Relaxed structures: I-42d CdSiAs2(110) on Fd-3m Si(111)

2 cells of CdSiAs2(110) on 7 of Si(111), with [1-1-1] along [1-21]; the film is strained by +1.5% and −3.3% in the plane and +1.1% along its normal. The learned potential PET-MAD placed the film on the substrate, for up to three pairs of terminations. DFT then relaxed up to 6 Å on each side of the interface, with the rest of the substrate held and the rest of the film rigid, and the same atoms of each slab alone.

The interface (44 As, 22 Cd, 7 H and 134 Si atoms), relaxed in r2SCAN+rVV10:
207
Lattice="0 6.6516 0 -13.441 -3.3258 0 0 0 61.44" pbc="T T F"
H -13.43 -3.32 6.72
H -11.509 0.006 6.72
H -7.669 0.006 6.72
H -3.829 0.006 6.72
H -9.589 3.332 6.72
H -5.749 3.332 6.72
H -1.909 3.332 6.72
Si -13.432 -3.322 8.213
Si -11.512 0.004 8.213
Si -7.672 0.004 8.213
Si -3.832 0.004 8.213
Si -9.592 3.33 8.213
Si -5.752 3.33 8.213
Si -1.911 3.33 8.213
Si -11.513 -2.215 8.97
Si -13.433 1.111 8.97
Si -9.593 1.111 8.97
Si -5.753 1.111 8.97
Si -1.913 1.111 8.97
Si -7.673 4.437 8.97
Si -3.833 4.437 8.97
Si -11.512 -2.214 11.319
Si -13.432 1.112 11.319
Si -9.591 1.112 11.319
Si -5.751 1.112 11.319
Si -1.911 1.112 11.319
Si -7.671 4.438 11.319
Si -3.831 4.438 11.319
Si -13.431 -1.106 12.098
Si -9.591 -1.106 12.098
Si -5.751 -1.106 12.098
Si -11.511 2.22 12.098
Si -7.671 2.22 12.098
Si -3.831 2.22 12.098
Si -1.911 5.546 12.098
Si -9.601 -1.109 14.445
Si -5.76 -1.109 14.445
Si -11.521 2.217 14.445
Si -7.681 2.217 14.445
Si -3.84 2.217 14.445
Si 0 2.217 14.445
Si -1.92 5.543 14.445
Si -11.521 0 15.229
Si -7.681 0 15.229
Si -3.84 0 15.229
Si 0 0 15.229
Si -9.601 3.326 15.229
Si -5.76 3.326 15.229
Si -1.92 3.326 15.229
Si -11.521 0 17.581
Si -7.681 0 17.581
Si -3.84 0 17.581
Si 0 0 17.581
Si -9.601 3.326 17.581
Si -5.76 3.326 17.581
Si -1.92 3.326 17.581
Si -11.521 -2.217 18.364
Si -9.601 1.109 18.364
Si -5.76 1.109 18.364
Si -1.92 1.109 18.364
Si -7.681 4.434 18.364
Si -3.84 4.434 18.364
Si 0 4.434 18.364
Si -11.521 -2.217 20.716
Si -9.601 1.109 20.716
Si -5.76 1.109 20.716
Si -1.92 1.109 20.716
Si -7.681 4.434 20.716
Si -3.84 4.434 20.716
Si 0 4.434 20.716
Si -9.601 -1.109 21.5
Si -5.76 -1.109 21.5
Si -11.521 2.217 21.5
Si -7.681 2.217 21.5
Si -3.84 2.217 21.5
Si 0 2.217 21.5
Si -1.92 5.543 21.5
Si -9.601 -1.109 23.852
Si -5.76 -1.109 23.852
Si -11.521 2.217 23.852
Si -7.681 2.217 23.852
Si -3.84 2.217 23.852
Si 0 2.217 23.852
Si -1.92 5.543 23.852
Si -11.521 0 24.636
Si -7.681 0 24.636
Si -3.84 0 24.636
Si 0 0 24.636
Si -9.601 3.326 24.636
Si -5.76 3.326 24.636
Si -1.92 3.326 24.636
Si -13.43 -3.323 26.997
Si -11.528 0.02 26.984
Si -7.655 -0.033 27.003
Si -3.852 0 26.975
Si -9.622 3.349 26.994
Si -5.83 3.312 26.99
Si -1.911 3.312 26.973
Si -3.871 4.402 27.633
Si -9.572 1.113 27.693
Si -1.919 1.089 27.743
Si -11.536 -2.172 27.797
Si -5.752 1.11 27.803
Si -0.009 4.441 27.8
Si -7.738 4.415 27.89
Si -3.901 4.37 29.924
Si -9.548 1.132 30.01
Si -1.936 1.102 30.093
Si -11.54 -2.086 30.172
Si -5.738 1.066 30.171
Si -0.005 4.5 30.179
Si -7.753 4.44 30.317
Si -11.426 2.319 30.744
Si -2.061 5.501 30.798
Si -5.73 -1.186 30.854
Si -3.81 2.228 30.88
Si -0.063 2.273 30.943
Si -7.654 2.134 31.014
Si -9.683 -0.956 31.077
As -11.022 2.33 33.047
Si -2.974 2.71 33.059
As -2.702 5.055 33.051
Si -9.893 0.276 33.182
As -7.558 0.913 33.194
Cd -5.83 -1.423 33.344
As -0.665 1.955 33.276
Cd -0.137 6.002 33.49
As -4.061 1.783 34.971
Si -6.434 1.784 35.132
Cd -9.818 3.662 35.064
As -10.745 -0.56 35.194
Si -13.089 -0.315 35.261
As -7.142 4.012 35.321
Cd -3.174 -0.629 35.5
As -0.595 5.084 35.842
As -7.095 0.58 37.106
As -0.386 1.905 37.189
Cd -9.72 0.568 37.372
Cd -2.998 2.355 37.399
Si -6.485 4.963 37.392
As -10.688 3.003 37.547
Si -13.027 3.06 37.455
As -4.118 4.758 37.567
As -7.415 3.927 39.328
As -0.695 5.59 39.328
Cd -13.14 -0.159 39.495
Cd -6.42 1.503 39.495
Si -9.781 4.008 39.485
Si -3.061 5.671 39.485
As -10.514 -0.434 39.671
As -3.794 1.229 39.671
As -10.513 2.893 41.426
As -3.792 4.556 41.426
Si -9.784 0.682 41.611
Si -3.063 2.345 41.611
Cd -13.135 3.17 41.605
Cd -6.415 4.833 41.605
As -7.419 0.6 41.77
As -0.698 2.263 41.77
As -10.776 -0.23 43.544
As -4.055 1.433 43.544
Si -13.142 -0.149 43.701
Si -6.421 1.513 43.701
Cd -9.78 3.998 43.712
Cd -3.059 5.661 43.712
As -7.154 3.723 43.887
As -0.433 5.386 43.887
As -7.152 0.399 45.642
As -0.432 2.062 45.642
Cd -9.775 0.675 45.822
Cd -3.054 2.338 45.822
Si -13.144 3.177 45.827
Si -6.424 4.84 45.827
As -10.779 3.094 45.987
As -4.058 4.757 45.987
As -7.415 3.927 47.76
As -0.695 5.59 47.76
Cd -13.14 -0.159 47.928
Cd -6.42 1.503 47.928
Si -9.781 4.008 47.917
Si -3.061 5.671 47.917
As -10.514 -0.434 48.103
As -3.794 1.229 48.103
As -10.493 2.905 49.883
As -3.773 4.568 49.883
Si -9.761 0.686 50.02
Si -3.04 2.349 50.02
Cd -13.131 3.184 50.008
Cd -6.411 4.847 50.008
As -7.398 0.622 50.209
As -0.677 2.285 50.209
As -10.764 -0.249 51.917
As -4.043 1.414 51.917
Si -13.126 -0.108 52.166
Si -6.405 1.555 52.166
As -7.175 3.779 52.316
Cd -9.861 3.962 52.267
As -0.455 5.442 52.316
Cd -3.141 5.625 52.267
Cd -9.527 1.008 53.849
Cd -2.807 2.671 53.849
Si -12.691 3.433 53.805
Si -5.971 5.096 53.805
As -6.894 0.561 54.242
As -0.174 2.224 54.242
As -10.665 3.208 54.739
As -3.945 4.87 54.739

The strained slab of I-42d CdSiAs2(110) alone (44 As, 22 Cd and 22 Si atoms), relaxed in r2SCAN+rVV10:
88
Lattice="0 6.6516 0 -13.441 -3.3258 0 0 0 35.84" pbc="T T F"
As -10.41 3.032 6.86
As -3.689 4.694 6.86
As -7.363 0.863 7.412
As -0.642 2.525 7.412
Cd -12.84 -3.173 7.756
Cd -6.12 -1.509 7.755
Si -9.669 1.175 7.884
Si -2.948 2.837 7.884
As -10.76 -0.295 9.319
As -4.04 1.368 9.32
Cd -9.789 3.871 9.37
Cd -3.069 5.534 9.37
Si -13.142 -0.122 9.46
Si -6.421 1.541 9.46
As -7.16 3.751 9.714
As -0.439 5.413 9.715
As -7.135 0.428 11.422
As -0.415 2.09 11.422
Cd -9.762 0.641 11.617
Cd -3.041 2.305 11.617
Si -13.154 3.197 11.642
Si -6.434 4.86 11.642
As -10.785 3.082 11.747
As -4.065 4.745 11.748
As -7.43 3.919 13.546
As -0.71 5.582 13.546
Cd -13.155 -0.168 13.713
Cd -6.434 1.495 13.713
Si -9.796 3.999 13.702
Si -3.076 5.662 13.702
As -10.529 -0.442 13.889
As -3.808 1.221 13.889
As -10.527 2.885 15.643
As -3.807 4.548 15.643
Si -9.799 0.674 15.828
Si -3.078 2.337 15.828
Cd -13.15 3.161 15.823
Cd -6.429 4.824 15.823
As -7.433 0.591 15.988
As -0.713 2.254 15.988
As -10.79 -0.238 17.762
As -4.07 1.425 17.762
Si -13.156 -0.158 17.919
Si -6.436 1.505 17.919
Cd -9.795 3.989 17.929
Cd -3.074 5.652 17.929
As -7.169 3.715 18.105
As -0.448 5.378 18.105
As -7.167 0.39 19.86
As -0.447 2.053 19.86
Cd -9.79 0.667 20.04
Cd -3.069 2.33 20.04
Si -13.159 3.168 20.044
Si -6.439 4.831 20.044
As -10.794 3.086 20.204
As -4.073 4.749 20.204
As -7.43 3.919 21.978
As -0.71 5.582 21.978
Cd -13.155 -0.168 22.146
Cd -6.434 1.495 22.146
Si -9.796 3.999 22.135
Si -3.076 5.662 22.135
As -10.529 -0.442 22.321
As -3.808 1.221 22.321
As -10.508 2.897 24.1
As -3.788 4.56 24.1
Si -9.775 0.677 24.237
Si -3.055 2.34 24.237
Cd -13.146 3.175 24.226
Cd -6.426 4.838 24.226
As -7.413 0.614 24.427
As -0.692 2.277 24.427
As -10.779 -0.258 26.135
As -4.058 1.405 26.135
Si -13.14 -0.116 26.383
Si -6.42 1.547 26.383
As -7.19 3.77 26.534
Cd -9.876 3.953 26.485
As -0.47 5.433 26.534
Cd -3.155 5.616 26.485
Si -12.706 3.424 28.022
Si -5.986 5.087 28.022
Cd -9.542 0.999 28.066
Cd -2.821 2.662 28.066
As -6.909 0.553 28.46
As -0.189 2.216 28.46
As -10.68 3.199 28.957
As -3.96 4.862 28.957
